Relaxed crystal structures

SrAuP (P63/mmc), relaxed in r2SCAN:
{"group": "P6_3/mmc", "cell": {"a": 4.344, "c": 8.491}, "sites": [["Sr", "2a", 0, 0, 0], ["Au", "2d", "1/3", "2/3", 0.75], ["P", "2c", "1/3", "2/3", 0.25]]}

NaSrP (P63/mmc), relaxed in r2SCAN:
{"group": "P6_3/mmc", "cell": {"a": 4.739, "c": 7.766}, "sites": [["Sr", "2a", 0, 0, 0], ["Na", "2d", "1/3", "2/3", 0.75], ["P", "2c", "1/3", "2/3", 0.25]]}

SrZn2P2 (I4/mmm), relaxed in r2SCAN:
{"group": "I4/mmm", "cell": {"a": 3.924, "c": 12.995}, "sites": [["Sr", "2a", 0, 0, 0], ["Zn", "4d", 0, 0.5, 0.25], ["P", "4e", 0, 0, 0.364]]}

SrAgP (P-6m2), relaxed in r2SCAN:
{"group": "P-6m2", "cell": {"a": 4.364, "c": 4.296}, "sites": [["Sr", "1a", 0, 0, 0], ["Ag", "1d", "1/3", "2/3", 0.5], ["P", "1f", "2/3", "1/3", 0.5]]}

SrAgP (P63/mmc), relaxed in PBEsol:
{"group": "P6_3/mmc", "cell": {"a": 4.352, "c": 8.236}, "sites": [["Sr", "2a", 0, 0, 0], ["Ag", "2d", "1/3", "2/3", 0.75], ["P", "2c", "1/3", "2/3", 0.25]]}
